Relaxed surfaces of CaRu50Re9 (Pm)

Miller indices refer to the conventional cell with roughly a = 4.7 Å, b = 25.8 Å, c = 7.2 Å, beta = 109.1°. A slab's termination, or an adsorbate's site, needn't be the most stable one. Unless it was free, the lattice is the bulk crystal's, which may come from another functional.

A (010) slab with Ca2Re9Ru46 beyond the crystal's formula (Ca3Re18Ru96), relaxed in r2SCAN:
117
Lattice="4.7094 0 0 -2.3566 6.8084 0 0 0 66.6362" pbc="T T F"
Ca -2.204 6.798 7.452
Ru 3.065 0.005 9.728
Ru 0.801 1.423 9.796
Ru 3.134 2.695 9.781
Ru 0.782 4.105 9.794
Ru -1.557 5.377 9.794
Ru 2.373 1.35 11.842
Ru 2.321 4.067 11.845
Ru 0.021 5.455 11.842
Re 2.347 6.807 11.812
Ru -0.026 2.741 11.85
Ru 3.14 0.005 13.972
Ru 0.794 1.354 13.968
Ru 3.116 2.717 13.973
Re 0.777 4.094 14.007
Ru -1.588 5.432 13.961
Ru 2.368 1.365 16.134
Ru -0.025 2.729 16.135
Ru 2.342 4.077 16.135
Ru 0.006 5.461 16.133
Re 2.349 6.802 16.138
Ru 3.144 0.007 18.268
Ru 0.797 1.354 18.268
Ru 3.116 2.719 18.273
Re 0.776 4.091 18.274
Ru -1.592 5.435 18.27
Ru 2.368 1.367 20.408
Ru -0.023 2.729 20.408
Ru 2.34 4.076 20.411
Ru 0.008 5.459 20.41
Re 2.35 6.801 20.416
Ru 3.144 0.008 22.558
Ru 0.797 1.356 22.553
Ru 3.116 2.718 22.559
Re 0.776 4.092 22.555
Ru -1.591 5.434 22.556
Ru 2.369 1.364 24.692
Ru -0.022 2.727 24.692
Ru 2.342 4.078 24.696
Ru 0.008 5.459 24.692
Re 2.349 6.802 24.701
Ru 0.791 1.357 26.839
Ru 3.121 2.717 26.846
Re 0.781 4.09 26.821
Ru -1.59 5.433 26.85
Ru 3.136 0.005 26.856
Ru 2.364 1.376 28.962
Ru -0.02 2.75 28.967
Ru 2.334 4.056 28.972
Ru 0.008 5.437 28.962
Re 2.342 6.807 29.01
Ru 0.803 1.419 31.04
Ru -1.558 5.391 31.047
Ru 3.052 0.004 31.082
Ru 0.79 4.118 31.138
Ru 3.144 2.691 31.16
Ca 0.037 0.002 33.318
Ru 2.376 1.44 33.318
Ru 0 2.795 33.318
Ru 2.352 4.015 33.318
Ru 0.024 5.374 33.318
Ru 3.144 2.691 35.476
Ru 0.79 4.118 35.499
Ru 3.052 0.004 35.554
Ru 0.803 1.419 35.596
Ru -1.558 5.391 35.589
Re 2.342 6.807 37.626
Ru 2.364 1.376 37.674
Ru -0.02 2.75 37.669
Ru 2.334 4.056 37.664
Ru 0.008 5.437 37.674
Ru 3.136 0.005 39.78
Ru 0.791 1.357 39.797
Ru 3.121 2.717 39.79
Re 0.781 4.09 39.816
Ru -1.59 5.433 39.787
Ru 2.369 1.364 41.945
Ru -0.022 2.727 41.944
Ru 2.342 4.078 41.94
Ru 0.008 5.459 41.944
Re 2.349 6.802 41.936
Ru 3.144 0.008 44.078
Ru 0.797 1.356 44.083
Ru 3.116 2.718 44.077
Re 0.776 4.092 44.081
Ru -1.591 5.434 44.08
Ru 2.368 1.367 46.228
Ru -0.023 2.729 46.228
Ru 2.34 4.076 46.225
Ru 0.008 5.459 46.226
Re 2.35 6.801 46.22
Ru 3.144 0.007 48.368
Ru 0.797 1.354 48.368
Ru 3.116 2.719 48.363
Re 0.776 4.091 48.362
Ru -1.592 5.435 48.366
Ru 2.368 1.365 50.502
Ru -0.025 2.729 50.502
Ru 2.342 4.077 50.501
Ru 0.006 5.461 50.503
Re 2.349 6.802 50.498
Re 0.777 4.094 52.629
Ru 3.14 0.005 52.664
Ru 0.794 1.354 52.668
Ru 3.116 2.717 52.664
Ru -1.588 5.432 52.675
Ru 2.373 1.35 54.795
Ru -0.026 2.741 54.786
Ru 2.321 4.067 54.792
Ru 0.021 5.455 54.795
Re 2.347 6.807 54.824
Ru 0.801 1.423 56.84
Ru 0.782 4.105 56.842
Ru -1.557 5.377 56.842
Ru 3.065 0.005 56.908
Ru 3.134 2.695 56.855
Ca -2.204 6.798 59.184

A (010) slab with Ca2Re9Ru36 beyond the crystal's formula (Ca3Re18Ru86), relaxed in r2SCAN:
107
Lattice="4.7094 0 0 -2.3566 6.8084 0 0 0 66.6362" pbc="T T F"
Ca 0.596 3.946 9.573
Ru 2.332 1.301 11.905
Ru -0.048 2.59 11.927
Ru 2.39 4.015 11.851
Ru -0.027 5.434 11.905
Re 2.329 6.704 11.957
Re 0.766 4.014 13.944
Ru 0.787 1.27 13.99
Ru 3.094 2.656 13.977
Ru -1.618 5.352 13.985
Ru 0.782 6.744 13.978
Ru 2.356 1.295 16.123
Ru -0.041 2.656 16.113
Ru 2.325 3.998 16.12
Ru -0.006 5.382 16.119
Re 2.333 6.722 16.142
Ru 0.783 1.283 18.273
Ru 3.101 2.644 18.278
Re 0.761 4.016 18.269
Ru -1.606 5.358 18.275
Ru 0.769 6.742 18.276
Ru 2.352 1.29 20.414
Ru -0.039 2.655 20.414
Ru 2.324 4.002 20.411
Ru -0.007 5.383 20.413
Re 2.334 6.727 20.413
Ru 0.781 1.281 22.549
Re 0.76 4.018 22.549
Ru 3.099 2.642 22.554
Ru -1.608 5.359 22.552
Ru 0.771 6.741 22.556
Ru 2.351 1.29 24.692
Ru -0.038 2.652 24.693
Ru 2.325 4.001 24.695
Ru -0.01 5.384 24.694
Re 2.332 6.726 24.701
Ru 0.774 1.282 26.84
Ru 3.105 2.643 26.847
Re 0.765 4.015 26.82
Ru -1.606 5.358 26.849
Ru 0.764 6.738 26.855
Ru 2.349 1.301 28.961
Ru -0.035 2.675 28.966
Ru 2.319 3.982 28.971
Ru -0.008 5.362 28.961
Re 2.326 6.732 29.009
Ru 0.788 1.345 31.04
Ru -1.572 5.316 31.047
Ru 0.775 4.044 31.137
Ru 0.68 6.738 31.082
Ru 3.129 2.616 31.16
Ru 2.363 1.365 33.318
Ru -0.015 2.719 33.318
Ru 2.337 3.94 33.318
Ru 0.01 5.298 33.318
Ca 2.376 6.735 33.318
Ru 3.129 2.616 35.476
Ru 0.775 4.044 35.499
Ru 0.788 1.345 35.596
Ru -1.572 5.316 35.589
Ru 0.68 6.738 35.554
Re 2.326 6.732 37.627
Ru 2.349 1.301 37.676
Ru -0.035 2.675 37.67
Ru 2.319 3.982 37.665
Ru -0.008 5.362 37.675
Ru 0.774 1.282 39.796
Ru 3.105 2.643 39.789
Re 0.765 4.015 39.816
Ru -1.606 5.358 39.787
Ru 0.764 6.738 39.782
Ru 2.351 1.29 41.944
Ru -0.038 2.652 41.943
Ru 2.325 4.001 41.941
Ru -0.01 5.384 41.942
Re 2.332 6.726 41.935
Ru 0.781 1.281 44.088
Ru 3.099 2.642 44.082
Re 0.76 4.018 44.087
Ru -1.608 5.359 44.084
Ru 0.771 6.741 44.08
Ru 2.352 1.29 46.222
Ru -0.039 2.655 46.222
Ru 2.324 4.002 46.225
Ru -0.007 5.383 46.224
Re 2.334 6.727 46.223
Ru 0.783 1.283 48.363
Ru 3.101 2.644 48.358
Re 0.761 4.016 48.367
Ru -1.606 5.358 48.361
Ru 0.769 6.742 48.36
Ru 2.356 1.295 50.513
Ru -0.041 2.656 50.523
Ru 2.325 3.998 50.516
Ru -0.006 5.382 50.517
Re 2.333 6.722 50.494
Ru 0.787 1.27 52.646
Ru 3.094 2.656 52.659
Re 0.766 4.014 52.693
Ru -1.618 5.352 52.651
Ru 0.782 6.744 52.658
Ru 2.332 1.301 54.731
Ru -0.048 2.59 54.71
Ru -0.027 5.434 54.731
Re 2.329 6.704 54.679
Ru 2.39 4.015 54.785
Ca 0.596 3.946 57.064
